Relaxed structures: Fm-3m Pt(110) on P63/m Ti3Se4(10-10)

6 cells of Pt(110) on 2 of Ti3Se4(10-10), with [1-1-1] along [0001]; the film is strained by +4.7% and +2.3% in the plane and −2.9% along its normal. The learned potential PET-MAD placed the film on the substrate, for up to three pairs of terminations. DFT then relaxed up to 6 Å on each side of the interface, with the rest of the substrate held and the rest of the film rigid, and the same atoms of each slab alone.

The interface (Pt54Se32Ti24), relaxed in r2SCAN+rVV10:
110
Lattice="7.136 0 0 0 9.8573 0 0 0 40.32" pbc="T T F"
Se 0.892 1.861 6.63
Se 4.46 1.861 6.63
Se 2.675 4.933 6.673
Se 6.243 4.933 6.673
Se 2.674 8.451 7.034
Se 6.242 8.451 7.034
Ti 0.891 6.661 7.396
Ti 4.459 6.661 7.396
Ti 2.674 0.998 8.178
Ti 6.242 0.998 8.178
Ti 0.89 3.801 8.259
Ti 4.458 3.801 8.259
Ti 2.676 7.875 9.555
Ti 6.244 7.875 9.555
Se 0.89 9.776 9.723
Se 4.458 9.776 9.723
Se 0.89 6.035 9.765
Se 4.458 6.035 9.765
Se 2.673 2.919 9.872
Se 6.241 2.919 9.872
Ti 2.676 0.756 11.427
Ti 6.244 0.756 11.427
Se 2.676 8.146 12.128
Se 6.244 8.146 12.128
Se 0.892 1.712 12.965
Se 4.46 1.712 12.965
Ti 0.892 9.101 13.666
Ti 4.46 9.101 13.666
Se 0.892 6.899 15.123
Se 4.46 6.899 15.123
Se 2.676 0 15.392
Se 6.244 0 15.392
Se 2.676 3.682 15.541
Se 6.244 3.682 15.541
Ti 0.892 1.873 15.6
Ti 4.46 1.873 15.6
Ti 2.669 6.032 16.726
Ti 6.257 6.023 16.729
Ti 4.461 8.748 16.892
Ti 0.895 8.756 16.887
Ti 2.694 3.081 18.036
Ti 6.228 3.072 17.993
Se 4.457 1.248 18.074
Se 0.9 1.261 18.073
Se 0.907 4.937 18.298
Se 4.452 4.958 18.3
Se 2.672 7.878 18.458
Se 6.25 7.876 18.457
Ti 2.658 5.748 20.13
Ti 6.278 5.713 20.104
Se 6.289 3.215 20.533
Se 2.7 3.176 20.716
Se 4.485 7.027 21.195
Se 0.933 7.274 21.206
Ti 4.425 4.215 22.418
Pt 5.562 2.068 22.538
Ti 0.87 3.682 22.48
Pt 6.732 5.713 22.761
Pt 2.378 6.175 22.926
Pt 2.773 1.632 23.05
Pt 0.381 0.002 23.215
Pt 4.988 8.122 23.263
Pt 2.597 3.94 24.424
Pt 4.739 5.662 24.441
Pt 2.656 8.975 24.386
Pt 5.052 0.626 24.536
Pt 0.275 2.38 24.469
Pt 0.265 7.523 24.538
Pt 0.114 4.909 25.651
Pt 2.716 1.554 25.818
Pt 5.036 3.212 25.753
Pt 2.485 6.47 25.775
Pt 4.901 8.14 25.882
Pt 0.29 9.835 25.899
Pt 0.283 2.473 27.144
Pt 2.594 4.047 27.117
Pt 4.921 5.662 27.141
Pt 5.031 0.789 27.186
Pt 0.153 7.284 27.177
Pt 2.576 8.95 27.155
Pt 2.594 1.582 28.513
Pt 4.972 3.225 28.513
Pt 0.215 4.868 28.513
Pt 2.594 6.511 28.513
Pt 4.972 8.154 28.513
Pt 0.215 9.797 28.513
Pt 4.976 0.763 29.836
Pt 0.218 2.406 29.836
Pt 2.597 4.048 29.836
Pt 4.976 5.691 29.836
Pt 0.218 7.334 29.836
Pt 2.597 8.977 29.836
Pt 2.602 1.584 31.148
Pt 4.98 3.227 31.148
Pt 0.223 4.87 31.148
Pt 2.602 6.513 31.148
Pt 4.98 8.156 31.148
Pt 0.223 9.799 31.148
Pt 4.984 0.759 32.667
Pt 0.226 2.401 32.667
Pt 2.605 4.044 32.667
Pt 4.984 5.687 32.667
Pt 0.226 7.33 32.667
Pt 2.605 8.973 32.667
Pt 2.605 1.58 33.734
Pt 4.984 3.222 33.734
Pt 0.227 4.865 33.734
Pt 2.605 6.508 33.734
Pt 4.984 8.151 33.734
Pt 0.227 9.794 33.734

The strained slab of Fm-3m Pt(110) alone (Pt54), relaxed in r2SCAN+rVV10:
54
Lattice="7.136 0 0 0 9.8573 0 0 0 24" pbc="T T F"
Pt 0.673 0.102 6.799
Pt 3.05 1.745 6.798
Pt 5.427 3.388 6.798
Pt 0.67 5.031 6.798
Pt 3.051 6.674 6.798
Pt 5.431 8.317 6.798
Pt 5.349 0.896 7.801
Pt 0.59 2.539 7.801
Pt 2.969 4.182 7.801
Pt 5.349 5.825 7.801
Pt 0.593 7.468 7.801
Pt 2.972 9.111 7.8
Pt 2.635 1.583 9.371
Pt 5.014 3.226 9.371
Pt 0.258 4.868 9.371
Pt 2.637 6.511 9.371
Pt 5.016 8.154 9.371
Pt 0.258 9.797 9.37
Pt 4.965 0.751 10.597
Pt 0.207 2.394 10.597
Pt 2.587 4.037 10.597
Pt 4.966 5.68 10.597
Pt 0.209 7.323 10.596
Pt 2.587 8.966 10.596
Pt 2.616 1.589 12.001
Pt 4.995 3.232 12.001
Pt 0.238 4.875 12.001
Pt 2.616 6.517 12.001
Pt 4.995 8.16 12.001
Pt 0.238 9.803 12.001
Pt 4.998 0.769 13.323
Pt 0.241 2.412 13.323
Pt 2.62 4.055 13.323
Pt 4.998 5.698 13.323
Pt 0.241 7.341 13.323
Pt 2.62 8.983 13.323
Pt 2.624 1.591 14.636
Pt 5.003 3.234 14.636
Pt 0.246 4.877 14.636
Pt 2.624 6.519 14.636
Pt 5.003 8.162 14.636
Pt 0.246 9.805 14.636
Pt 5.006 0.765 16.155
Pt 0.249 2.408 16.155
Pt 2.628 4.051 16.155
Pt 5.006 5.694 16.155
Pt 0.249 7.336 16.155
Pt 2.628 8.979 16.155
Pt 2.628 1.586 17.222
Pt 5.007 3.229 17.222
Pt 0.249 4.872 17.222
Pt 2.628 6.515 17.222
Pt 5.007 8.158 17.222
Pt 0.249 9.8 17.222

The interface (Pt54Se32Ti24), relaxed in r2SCAN+rVV10:
110
Lattice="7.136 0 0 0 9.8573 0 0 0 43.2" pbc="T T F"
Se 2.68 3.688 7.202
Se 6.248 3.688 7.202
Ti 0.896 3.926 8.826
Ti 4.464 3.926 8.826
Se 0.892 1.916 10.262
Se 4.46 1.916 10.262
Se 2.676 5.045 10.423
Se 6.244 5.045 10.423
Se 2.677 8.636 10.631
Se 6.245 8.636 10.631
Ti 0.894 6.875 10.915
Ti 4.462 6.875 10.915
Ti 2.676 1.135 11.884
Ti 6.244 1.135 11.884
Ti 0.893 3.797 12.034
Ti 4.461 3.797 12.034
Se 0.892 6.175 13.242
Se 4.46 6.175 13.242
Ti 2.678 7.988 13.153
Ti 6.245 7.988 13.153
Se 0.892 0 13.391
Se 4.46 0 13.391
Se 2.676 2.958 13.66
Se 6.244 2.958 13.66
Ti 2.676 0.756 15.117
Ti 6.244 0.756 15.117
Se 2.676 8.146 15.819
Se 6.244 8.146 15.819
Se 0.892 1.712 16.655
Se 4.46 1.712 16.655
Ti 0.892 9.101 17.356
Ti 4.46 9.101 17.356
Se 0.892 6.899 18.814
Se 4.46 6.899 18.814
Se 2.686 0.105 19.008
Se 6.237 0.017 19.078
Se 6.239 3.749 19.197
Ti 0.859 1.935 19.252
Ti 4.496 1.916 19.322
Se 2.675 3.674 19.476
Ti 6.251 6.03 20.409
Ti 2.655 6.071 20.452
Ti 1.014 8.809 20.488
Ti 4.337 8.806 20.527
Ti 6.217 3.109 21.634
Se 0.899 1.354 21.702
Se 4.482 1.286 21.839
Se 4.472 5.021 22.045
Se 6.281 8.017 21.958
Se 0.815 4.983 22.225
Se 2.627 7.887 22.161
Ti 2.741 3.119 22.268
Ti 6.052 6.216 23.771
Ti 2.657 5.85 24.175
Se 0.568 0.009 24.451
Pt 2.986 3.319 24.649
Se 4.653 8.302 24.589
Pt 5.431 0.621 25.285
Pt 0.799 2.146 25.403
Pt 0.522 6.597 25.438
Pt 2.44 8.464 25.432
Pt 4.93 4.96 25.455
Pt 3.1 1.167 26.553
Pt 2.853 5.995 26.748
Pt 5.419 2.749 26.756
Pt 0.542 4.336 26.765
Pt 5.26 7.496 26.769
Pt 0.361 9.241 26.852
Pt 2.903 3.517 28.016
Pt 5.169 0.215 28.093
Pt 0.53 1.887 28.126
Pt 2.797 8.495 28.134
Pt 5.231 5.113 28.166
Pt 0.474 6.79 28.174
Pt 2.796 1.073 29.399
Pt 5.161 2.673 29.45
Pt 5.133 7.613 29.439
Pt 0.44 4.326 29.46
Pt 2.792 5.956 29.456
Pt 0.367 9.287 29.47
Pt 5.135 0.229 30.816
Pt 0.378 1.872 30.816
Pt 2.756 3.515 30.816
Pt 5.135 5.158 30.816
Pt 0.378 6.801 30.816
Pt 2.756 8.444 30.816
Pt 2.76 1.052 32.139
Pt 5.138 2.695 32.139
Pt 0.381 4.338 32.139
Pt 2.76 5.981 32.139
Pt 5.138 7.624 32.139
Pt 0.381 9.267 32.139
Pt 5.143 0.231 33.452
Pt 0.386 1.874 33.452
Pt 2.764 3.517 33.452
Pt 5.143 5.16 33.452
Pt 0.386 6.802 33.452
Pt 2.764 8.445 33.452
Pt 2.768 1.048 34.97
Pt 5.147 2.691 34.97
Pt 0.389 4.334 34.97
Pt 2.768 5.977 34.97
Pt 5.147 7.62 34.97
Pt 0.389 9.263 34.97
Pt 5.147 0.226 36.038
Pt 0.389 1.869 36.038
Pt 2.768 3.512 36.038
Pt 5.147 5.155 36.038
Pt 0.389 6.798 36.038
Pt 2.768 8.441 36.038

The interface (Pt54Se32Ti24), relaxed in r2SCAN+rVV10:
110
Lattice="7.136 0 0 0 9.8573 0 0 0 40.96" pbc="T T F"
Ti 2.682 5.456 6.645
Ti 6.25 5.456 6.645
Se 2.675 3.107 6.903
Se 6.243 3.107 6.903
Se 0.896 6.734 7.756
Se 4.464 6.734 7.756
Ti 0.894 4.183 8.456
Ti 4.462 4.183 8.456
Se 0.89 1.992 9.936
Se 4.458 1.992 9.936
Se 2.675 4.961 10.222
Se 6.243 4.961 10.222
Ti 0.894 6.846 10.45
Ti 4.462 6.846 10.45
Se 2.676 8.645 10.367
Se 6.244 8.645 10.367
Ti 2.676 1.151 11.523
Ti 6.244 1.151 11.523
Ti 0.892 3.812 11.725
Ti 4.46 3.812 11.725
Ti 2.676 7.984 12.845
Ti 6.244 7.984 12.845
Se 0.892 6.175 12.903
Se 4.46 6.175 12.903
Se 0.892 0 13.053
Se 4.46 0 13.053
Se 2.676 2.958 13.322
Se 6.244 2.958 13.322
Ti 2.676 0.756 14.779
Ti 6.244 0.756 14.779
Se 2.676 8.146 15.48
Se 6.244 8.146 15.48
Se 0.892 1.712 16.317
Se 4.46 1.712 16.317
Ti 0.892 9.101 17.018
Ti 4.46 9.101 17.018
Se 4.424 6.852 18.43
Se 0.894 6.844 18.479
Se 2.663 0.025 18.674
Se 6.248 9.847 18.733
Ti 0.9 1.868 18.935
Ti 4.438 1.858 18.914
Se 6.219 3.643 18.953
Se 2.683 3.641 19.126
Ti 6.162 6.012 20.056
Ti 2.701 6.075 20.14
Ti 0.983 8.726 20.188
Ti 4.356 8.739 20.156
Se 0.885 1.238 21.437
Se 4.463 1.183 21.403
Ti 6.259 3.086 21.542
Se 0.874 4.983 21.571
Se 6.232 7.939 21.61
Ti 2.618 3.097 21.805
Se 4.454 5.011 21.753
Se 2.726 8.005 21.912
Pt 3.763 1.493 23.735
Pt 1.433 4.564 23.843
Pt 3.762 6.28 23.783
Pt 1.585 9.477 23.765
Pt 6.166 2.998 23.851
Pt 6.271 7.931 23.945
Pt 6.228 0.554 25.045
Pt 1.414 2.111 25.037
Pt 3.783 3.848 25.09
Pt 6.148 5.447 25.082
Pt 1.462 7.072 25.107
Pt 3.895 8.768 25.075
Pt 3.8 1.366 26.418
Pt 6.159 2.995 26.522
Pt 1.381 4.632 26.47
Pt 3.783 6.288 26.487
Pt 6.178 7.929 26.5
Pt 1.445 9.56 26.467
Pt 6.149 0.535 27.788
Pt 1.393 2.172 27.784
Pt 3.744 3.813 27.801
Pt 6.132 5.466 27.804
Pt 1.392 7.108 27.81
Pt 3.769 8.762 27.799
Pt 3.748 1.36 29.167
Pt 6.126 3.003 29.167
Pt 1.369 4.646 29.167
Pt 3.748 6.288 29.167
Pt 6.126 7.931 29.167
Pt 1.369 9.574 29.167
Pt 6.13 0.54 30.489
Pt 1.373 2.183 30.489
Pt 3.751 3.826 30.489
Pt 6.13 5.469 30.489
Pt 1.373 7.112 30.489
Pt 3.751 8.754 30.489
Pt 3.756 1.362 31.802
Pt 6.134 3.004 31.802
Pt 1.377 4.647 31.802
Pt 3.756 6.29 31.802
Pt 6.134 7.933 31.802
Pt 1.377 9.576 31.802
Pt 6.138 0.536 33.32
Pt 1.381 2.179 33.32
Pt 3.759 3.822 33.32
Pt 6.138 5.464 33.32
Pt 1.381 7.107 33.32
Pt 3.759 8.75 33.32
Pt 3.759 1.357 34.388
Pt 6.138 3 34.388
Pt 1.381 4.643 34.388
Pt 3.759 6.286 34.388
Pt 6.138 7.928 34.388
Pt 1.381 9.571 34.388
